Relaxed structures: Pm-3m TbMg(111) on I4/mcm CsN3(110)

6 cells of TbMg(111) on 4 of CsN3(110), with [1-21] along [1-10]; the film is strained by −0.7% and −1.0% in the plane and +0.4% along its normal. The learned potential PET-MAD placed the film on the substrate, for up to three pairs of terminations. DFT then relaxed up to 6 Å on each side of the interface, with the rest of the substrate held and the rest of the film rigid, and the same atoms of each slab alone.

The interface (32 Cs, 36 Mg, 96 N and 36 Tb atoms), relaxed in r2SCAN+rVV10:
200
Lattice="-6.9375 6.0233 0 -10.4591 -12.0466 0 0 0 46.08" pbc="T T F"
Cs -16.079 -4.543 6.817
Cs -9.996 -4.543 6.817
Cs -10.85 1.48 6.817
Cs -4.766 1.48 6.817
N -9.601 -7.563 7.607
N -10.454 -1.539 7.607
N -4.371 -1.539 7.607
N -5.225 4.484 7.607
N -9.595 -7.549 8.783
N -10.449 -1.526 8.783
N -4.366 -1.526 8.783
N -5.22 4.497 8.783
N -11.194 -11.162 8.945
N -12.186 -10.534 8.943
N -12.048 -5.139 8.945
N -5.964 -5.139 8.945
N -13.04 -4.51 8.943
N -6.957 -4.51 8.943
N -14.033 -3.882 8.942
N -7.95 -3.882 8.942
N -6.818 0.884 8.945
N -7.811 1.513 8.943
N -8.804 2.141 8.942
N -2.72 2.141 8.942
N -9.59 -7.537 9.961
N -10.444 -1.513 9.961
N -4.36 -1.513 9.961
N -5.214 4.51 9.961
Cs -12.63 -7.525 11.11
Cs -6.547 -7.525 11.11
Cs -7.401 -1.502 11.11
Cs -1.317 -1.502 11.11
Cs -9.155 -10.537 11.29
Cs -10.009 -4.514 11.29
Cs -3.925 -4.514 11.29
Cs -4.779 1.509 11.29
N -13.047 -4.518 12.335
N -6.964 -4.518 12.335
N -7.818 1.506 12.335
N -1.734 1.506 12.335
N -8.685 -8.305 13.519
N -9.579 -7.529 13.519
N -10.473 -6.753 13.519
N -13.047 -4.518 13.519
N -6.964 -4.518 13.519
N -9.539 -2.282 13.519
N -3.455 -2.282 13.519
N -10.433 -1.506 13.519
N -4.349 -1.506 13.519
N -11.327 -0.73 13.519
N -5.243 -0.73 13.519
N -7.818 1.506 13.519
N -1.734 1.506 13.519
N -4.309 3.741 13.519
N -5.203 4.517 13.519
N -6.097 5.294 13.519
N -13.047 -4.518 14.703
N -6.964 -4.518 14.703
N -7.818 1.506 14.703
N -1.734 1.506 14.703
Cs -9.152 -10.541 15.816
Cs -12.62 -7.529 15.816
Cs -6.537 -7.529 15.816
Cs -10.006 -4.518 15.816
Cs -3.922 -4.518 15.816
Cs -7.391 -1.506 15.816
Cs -1.307 -1.506 15.816
Cs -4.776 1.506 15.816
N -9.579 -7.529 16.929
N -10.433 -1.506 16.929
N -4.349 -1.506 16.929
N -5.203 4.517 16.929
N -9.579 -7.529 18.113
N -12.154 -5.294 18.113
N -6.07 -5.294 18.113
N -13.047 -4.518 18.113
N -6.964 -4.518 18.113
N -13.941 -3.741 18.113
N -7.858 -3.741 18.113
N -10.433 -1.506 18.113
N -4.349 -1.506 18.113
N -6.924 0.73 18.113
N -0.841 0.73 18.113
N -7.818 1.506 18.113
N -1.734 1.506 18.113
N -8.712 2.282 18.113
N -2.628 2.282 18.113
N -5.203 4.517 18.113
N -9.579 -7.529 19.297
N -10.433 -1.506 19.297
N -4.349 -1.506 19.297
N -5.203 4.517 19.297
Cs -12.6 -7.553 20.248
Cs -13.358 -1.514 20.337
Cs -7.459 -1.533 20.394
Cs -8.177 4.46 20.379
Cs -9.97 -4.499 20.471
Cs -4.893 1.397 20.622
Cs -16.044 -4.492 20.675
Cs -3.954 -4.295 20.834
N -8.663 -7.957 22.259
N -9.652 -7.333 22.347
N -9.839 -2.096 22.255
N -10.641 -6.703 22.44
N -15.28 -7.77 22.524
N -16.189 -7.021 22.489
N -3.471 -1.36 22.502
N -10.705 -1.338 22.498
N -8.022 1.858 22.518
N -14.361 -8.505 22.562
N -6.693 -4.05 22.608
N -4.606 -1.085 22.681
N -11.567 -0.578 22.749
N -12.57 -3.82 22.799
N -5.732 -0.788 22.828
N -10.871 -10.039 23.43
N -8.044 1.744 23.683
N -6.453 -4.022 23.752
N -12.14 -3.59 23.86
N -10.505 -9.333 24.277
Cs -1.08 -0.997 24.464
Cs -12.702 -6.67 24.628
Cs -7.097 -7.089 24.679
Cs -8.298 -1.575 24.728
N -6.247 -3.995 24.917
N -11.73 -3.361 24.949
N -8.07 1.647 24.86
N -10.139 -8.592 25.127
Tb -8.14 1.4 27.212
Tb -6.182 -3.93 27.282
Tb -11.595 -3.113 27.303
Tb -9.929 -8.193 27.401
Tb -15.229 -7.014 27.634
Tb -3.176 0.056 27.571
Mg -9.212 -5.056 28.325
Mg -10.931 0.002 28.385
Mg -12.854 -9.011 28.46
Mg -14.479 -4.008 28.486
Mg -6.03 -0.881 28.487
Mg -7.683 4.184 28.542
Tb -6.924 -7 29.467
Tb -12.181 -6.028 29.5
Tb -3.582 -2.915 29.533
Tb -8.765 -2.066 29.493
Tb -10.506 -10.996 29.585
Tb -5.281 2.12 29.562
Mg -6.437 -3.989 30.616
Mg -11.639 -3.003 30.616
Mg -8.181 1.017 30.566
Mg -9.853 -8 30.663
Mg -15.116 -6.961 30.732
Mg -2.953 0.065 30.703
Tb -12.791 -8.986 31.711
Tb -9.317 -4.988 31.69
Tb -14.512 -3.977 31.727
Tb -5.846 -0.975 31.729
Tb -11.055 0.02 31.696
Tb -7.568 4.039 31.735
Mg -10.482 -11.021 32.813
Mg -6.995 -7.005 32.813
Mg -12.207 -6.001 32.813
Mg -3.509 -2.99 32.813
Mg -8.721 -1.986 32.813
Mg -5.234 2.03 32.813
Tb -9.895 -8.009 33.911
Tb -15.107 -7.005 33.911
Tb -6.408 -3.994 33.911
Tb -11.62 -2.99 33.911
Tb -2.922 0.022 33.911
Tb -8.134 1.026 33.911
Mg -12.787 -9.015 34.935
Mg -9.3 -4.999 34.935
Mg -14.512 -3.995 34.935
Mg -5.814 -0.984 34.935
Mg -11.026 0.02 34.935
Mg -7.54 4.036 34.935
Tb -10.473 -11.024 36.108
Tb -6.987 -7.009 36.108
Tb -12.199 -6.005 36.108
Tb -3.501 -2.993 36.108
Tb -8.713 -1.989 36.108
Tb -5.226 2.026 36.108
Mg -9.881 -8.015 37.337
Mg -15.093 -7.011 37.337
Mg -6.395 -3.999 37.337
Mg -11.607 -2.995 37.337
Mg -2.909 0.016 37.337
Mg -8.121 1.02 37.337
Tb -12.78 -9.02 38.126
Tb -9.293 -5.004 38.126
Tb -14.505 -4 38.126
Tb -5.807 -0.989 38.126
Tb -11.019 0.015 38.126
Tb -7.532 4.031 38.126
Mg -10.463 -11.028 39.168
Mg -6.976 -7.013 39.168
Mg -12.188 -6.009 39.168
Mg -3.49 -2.997 39.168
Mg -8.702 -1.993 39.168
Mg -5.215 2.022 39.168

The strained slab of Pm-3m TbMg(111) alone (36 Mg and 36 Tb atoms), relaxed in r2SCAN+rVV10:
72
Lattice="-6.9375 6.0233 0 -10.4591 -12.0466 0 0 0 25.6" pbc="T T F"
Tb -9.911 -7.975 6.959
Tb -15.123 -6.971 6.959
Tb -6.425 -3.959 6.959
Tb -11.637 -2.956 6.959
Tb -2.938 0.056 6.959
Tb -8.15 1.06 6.959
Mg -12.814 -8.975 7.976
Mg -9.327 -4.96 7.976
Mg -14.539 -3.956 7.976
Mg -5.841 -0.944 7.976
Mg -11.053 0.06 7.976
Mg -7.566 4.075 7.976
Tb -10.493 -10.989 9.007
Tb -7.006 -6.974 9.007
Tb -12.218 -5.97 9.007
Tb -3.52 -2.958 9.007
Tb -8.732 -1.954 9.007
Tb -5.246 2.061 9.007
Mg -9.905 -7.977 10.15
Mg -15.117 -6.973 10.15
Mg -6.419 -3.961 10.15
Mg -11.631 -2.957 10.15
Mg -2.932 0.054 10.15
Mg -8.144 1.058 10.15
Tb -12.802 -8.981 11.224
Tb -9.316 -4.966 11.224
Tb -14.528 -3.962 11.224
Tb -5.829 -0.95 11.224
Tb -11.041 0.054 11.224
Tb -7.555 4.069 11.224
Mg -10.481 -10.995 12.319
Mg -6.995 -6.98 12.319
Mg -12.206 -5.976 12.319
Mg -3.508 -2.964 12.319
Mg -8.72 -1.96 12.319
Mg -5.234 2.055 12.319
Tb -9.894 -7.984 13.416
Tb -15.106 -6.98 13.416
Tb -6.407 -3.968 13.416
Tb -11.619 -2.964 13.416
Tb -2.921 0.048 13.416
Tb -8.133 1.051 13.416
Mg -12.786 -8.989 14.441
Mg -9.3 -4.973 14.441
Mg -14.511 -3.97 14.441
Mg -5.813 -0.958 14.441
Mg -11.025 0.046 14.441
Mg -7.539 4.061 14.441
Tb -10.473 -10.999 15.614
Tb -6.986 -6.983 15.614
Tb -12.198 -5.979 15.614
Tb -3.5 -2.968 15.614
Tb -8.712 -1.964 15.614
Tb -5.226 2.052 15.614
Mg -9.881 -7.989 16.842
Mg -15.093 -6.985 16.842
Mg -6.394 -3.974 16.842
Mg -11.606 -2.97 16.842
Mg -2.908 0.042 16.842
Mg -8.12 1.046 16.842
Tb -12.779 -8.994 17.631
Tb -9.293 -4.979 17.631
Tb -14.505 -3.975 17.631
Tb -5.806 -0.963 17.631
Tb -11.018 0.041 17.631
Tb -7.532 4.056 17.631
Mg -10.462 -11.003 18.674
Mg -6.975 -6.987 18.674
Mg -12.187 -5.983 18.674
Mg -3.489 -2.971 18.674
Mg -8.701 -1.968 18.674
Mg -5.215 2.048 18.674

The interface (32 Cs, 36 Mg, 96 N and 36 Tb atoms), relaxed in r2SCAN+rVV10:
200
Lattice="-6.9375 6.0233 0 -10.4591 -12.0466 0 0 0 46.08" pbc="T T F"
Cs -16.079 -4.543 7.035
Cs -9.996 -4.543 7.035
Cs -10.85 1.48 7.035
Cs -4.766 1.48 7.035
N -9.601 -7.563 7.825
N -10.454 -1.539 7.825
N -4.371 -1.539 7.825
N -5.225 4.484 7.825
N -9.595 -7.549 9.001
N -10.449 -1.526 9.001
N -4.366 -1.526 9.001
N -5.22 4.497 9.001
N -11.194 -11.162 9.163
N -12.186 -10.534 9.161
N -12.048 -5.139 9.163
N -5.964 -5.139 9.163
N -13.04 -4.51 9.161
N -6.957 -4.51 9.161
N -14.033 -3.882 9.16
N -7.95 -3.882 9.16
N -6.818 0.884 9.163
N -7.811 1.513 9.161
N -8.804 2.141 9.16
N -2.72 2.141 9.16
N -9.59 -7.537 10.179
N -10.444 -1.513 10.179
N -4.36 -1.513 10.179
N -5.214 4.51 10.179
Cs -12.63 -7.525 11.328
Cs -6.547 -7.525 11.328
Cs -7.401 -1.502 11.328
Cs -1.317 -1.502 11.328
Cs -9.155 -10.537 11.508
Cs -10.009 -4.514 11.508
Cs -3.925 -4.514 11.508
Cs -4.779 1.509 11.508
N -13.047 -4.518 12.553
N -6.964 -4.518 12.553
N -7.818 1.506 12.553
N -1.734 1.506 12.553
N -8.685 -8.305 13.737
N -9.579 -7.529 13.737
N -10.473 -6.753 13.737
N -13.047 -4.518 13.737
N -6.964 -4.518 13.737
N -9.539 -2.282 13.737
N -3.455 -2.282 13.737
N -10.433 -1.506 13.737
N -4.349 -1.506 13.737
N -11.327 -0.73 13.737
N -5.243 -0.73 13.737
N -7.818 1.506 13.737
N -1.734 1.506 13.737
N -4.309 3.741 13.737
N -5.203 4.517 13.737
N -6.097 5.294 13.737
N -13.047 -4.518 14.921
N -6.964 -4.518 14.921
N -7.818 1.506 14.921
N -1.734 1.506 14.921
Cs -9.152 -10.541 16.034
Cs -12.62 -7.529 16.034
Cs -6.537 -7.529 16.034
Cs -10.006 -4.518 16.034
Cs -3.922 -4.518 16.034
Cs -7.391 -1.506 16.034
Cs -1.307 -1.506 16.034
Cs -4.776 1.506 16.034
N -9.579 -7.529 17.147
N -10.433 -1.506 17.147
N -4.349 -1.506 17.147
N -5.203 4.517 17.147
N -9.579 -7.529 18.331
N -12.154 -5.294 18.331
N -6.07 -5.294 18.331
N -13.047 -4.518 18.331
N -6.964 -4.518 18.331
N -13.941 -3.741 18.331
N -7.858 -3.741 18.331
N -10.433 -1.506 18.331
N -4.349 -1.506 18.331
N -6.924 0.73 18.331
N -0.841 0.73 18.331
N -7.818 1.506 18.331
N -1.734 1.506 18.331
N -8.712 2.282 18.331
N -2.628 2.282 18.331
N -5.203 4.517 18.331
N -9.579 -7.529 19.514
N -10.433 -1.506 19.514
N -4.349 -1.506 19.514
N -5.203 4.517 19.514
Cs -12.496 -7.634 20.528
Cs -8.299 4.45 20.493
Cs -16.037 -4.587 20.638
Cs -9.953 -4.47 20.56
Cs -13.427 -1.517 20.646
Cs -7.404 -1.477 20.66
Cs -3.879 -4.421 20.905
Cs -4.87 1.597 21.098
N -9.844 -2.268 22.543
N -6.192 5.168 22.543
N -8.769 -8.4 22.602
N -9.545 -7.519 22.589
N -15.578 -7.35 22.634
N -10.304 -6.618 22.596
N -7.903 1.713 22.575
N -14.506 -7.825 22.717
N -6.487 -3.91 22.718
N -3.561 -1.797 22.664
N -10.671 -1.454 22.725
N -4.583 -1.251 22.869
N -11.492 -0.631 22.917
N -5.601 -0.692 23.059
N -12.994 -3.716 23.515
N -12.332 -10.069 23.673
N -7.906 1.674 23.749
N -6.157 -3.814 23.84
Cs -1.315 -1.196 24.628
Cs -7.112 -6.665 24.674
Cs -12.408 -6.647 24.73
N -13.106 -3.629 24.67
N -12.56 -9.965 24.81
Cs -8.103 -1.488 24.856
N -7.917 1.647 24.927
N -5.86 -3.73 24.978
N -13.191 -3.547 25.862
N -12.78 -9.869 25.98
Mg -5.979 -3.744 27.116
Mg -11.399 -2.871 27.127
Mg -7.842 1.608 27.072
Mg -15.203 -6.834 27.272
Mg -2.909 0.46 27.335
Mg -9.693 -7.733 27.363
Tb -14.253 -3.819 28.049
Tb -12.633 -8.763 28.173
Tb -9.035 -4.723 28.34
Tb -10.716 0.163 28.308
Tb -5.702 -0.657 28.377
Tb -7.442 4.46 28.567
Mg -3.369 -2.732 28.932
Mg -6.756 -6.819 29.023
Mg -10.256 -10.637 29.136
Mg -11.962 -5.766 29.124
Mg -5.063 2.363 29.085
Mg -8.464 -1.774 29.227
Tb -6.145 -3.79 30.279
Tb -11.412 -2.758 30.312
Tb -7.963 1.341 30.272
Tb -9.639 -7.693 30.389
Tb -14.893 -6.718 30.365
Tb -2.757 0.307 30.388
Mg -12.554 -8.734 31.437
Mg -14.289 -3.726 31.401
Mg -9.068 -4.7 31.494
Mg -5.662 -0.724 31.498
Mg -10.8 0.259 31.481
Mg -7.326 4.311 31.604
Tb -10.257 -10.755 32.517
Tb -6.771 -6.74 32.517
Tb -11.983 -5.736 32.517
Tb -3.284 -2.724 32.517
Tb -8.496 -1.72 32.517
Tb -5.01 2.295 32.517
Mg -9.67 -7.744 33.615
Mg -14.882 -6.74 33.615
Mg -6.184 -3.728 33.615
Mg -11.396 -2.724 33.615
Mg -2.697 0.287 33.615
Mg -7.909 1.291 33.615
Tb -12.569 -8.749 34.691
Tb -9.083 -4.733 34.691
Tb -14.295 -3.729 34.691
Tb -5.596 -0.718 34.691
Tb -10.808 0.286 34.691
Tb -7.322 4.302 34.691
Mg -10.25 -10.756 35.805
Mg -6.763 -6.74 35.805
Mg -11.975 -5.737 35.805
Mg -3.277 -2.725 35.805
Mg -8.489 -1.721 35.805
Mg -5.003 2.294 35.805
Tb -9.658 -7.746 36.949
Tb -14.87 -6.742 36.949
Tb -6.171 -3.73 36.949
Tb -11.383 -2.726 36.949
Tb -2.685 0.285 36.949
Tb -7.897 1.289 36.949
Mg -12.551 -8.75 37.969
Mg -9.065 -4.735 37.969
Mg -14.277 -3.731 37.969
Mg -5.579 -0.719 37.969
Mg -10.79 0.285 37.969
Mg -7.304 4.3 37.969
Tb -10.24 -10.76 38.986
Tb -6.754 -6.745 38.986
Tb -11.966 -5.741 38.986
Tb -3.267 -2.729 38.986
Tb -8.479 -1.725 38.986
Tb -4.993 2.29 38.986

The strained slab of Pm-3m TbMg(111) alone (36 Mg and 36 Tb atoms), relaxed in r2SCAN+rVV10:
72
Lattice="-6.9375 6.0233 0 -10.4591 -12.0466 0 0 0 25.6" pbc="T T F"
Mg -9.687 -7.722 6.913
Mg -14.903 -6.716 6.912
Mg -6.203 -3.706 6.912
Mg -11.413 -2.698 6.913
Mg -2.716 0.314 6.912
Mg -7.922 1.315 6.913
Tb -12.585 -8.723 8.023
Tb -9.1 -4.711 8.023
Tb -14.308 -3.708 8.023
Tb -5.61 -0.697 8.024
Tb -10.821 0.313 8.022
Tb -7.34 4.326 8.024
Mg -10.272 -10.732 8.758
Mg -6.784 -6.718 8.757
Mg -11.997 -5.714 8.764
Mg -3.298 -2.702 8.765
Mg -8.511 -1.699 8.759
Mg -5.025 2.317 8.757
Tb -9.681 -7.722 10.014
Tb -14.897 -6.719 10.014
Tb -6.198 -3.707 10.014
Tb -11.408 -2.701 10.014
Tb -2.71 0.311 10.014
Tb -7.921 1.312 10.014
Mg -12.576 -8.729 11.171
Mg -9.091 -4.714 11.171
Mg -14.301 -3.711 11.171
Mg -5.603 -0.7 11.171
Mg -10.815 0.306 11.171
Mg -7.33 4.32 11.171
Tb -10.262 -10.739 12.196
Tb -6.775 -6.723 12.196
Tb -11.987 -5.719 12.196
Tb -3.289 -2.707 12.196
Tb -8.501 -1.704 12.196
Tb -5.014 2.312 12.196
Mg -9.675 -7.727 13.294
Mg -14.887 -6.723 13.294
Mg -6.188 -3.711 13.294
Mg -11.4 -2.707 13.294
Mg -2.702 0.304 13.294
Mg -7.914 1.308 13.294
Tb -12.574 -8.732 14.37
Tb -9.087 -4.717 14.37
Tb -14.299 -3.713 14.37
Tb -5.601 -0.701 14.37
Tb -10.813 0.303 14.37
Tb -7.327 4.318 14.37
Mg -10.254 -10.739 15.484
Mg -6.768 -6.724 15.484
Mg -11.98 -5.72 15.484
Mg -3.281 -2.708 15.484
Mg -8.493 -1.704 15.484
Mg -5.007 2.311 15.484
Tb -9.662 -7.729 16.628
Tb -14.874 -6.725 16.628
Tb -6.176 -3.713 16.628
Tb -11.388 -2.71 16.628
Tb -2.69 0.302 16.628
Tb -7.901 1.306 16.628
Mg -12.556 -8.733 17.648
Mg -9.069 -4.718 17.648
Mg -14.281 -3.714 17.648
Mg -5.583 -0.702 17.648
Mg -10.795 0.302 17.648
Mg -7.309 4.317 17.648
Tb -10.245 -10.743 18.665
Tb -6.758 -6.728 18.665
Tb -11.97 -5.724 18.665
Tb -3.272 -2.712 18.665
Tb -8.484 -1.708 18.665
Tb -4.997 2.307 18.665
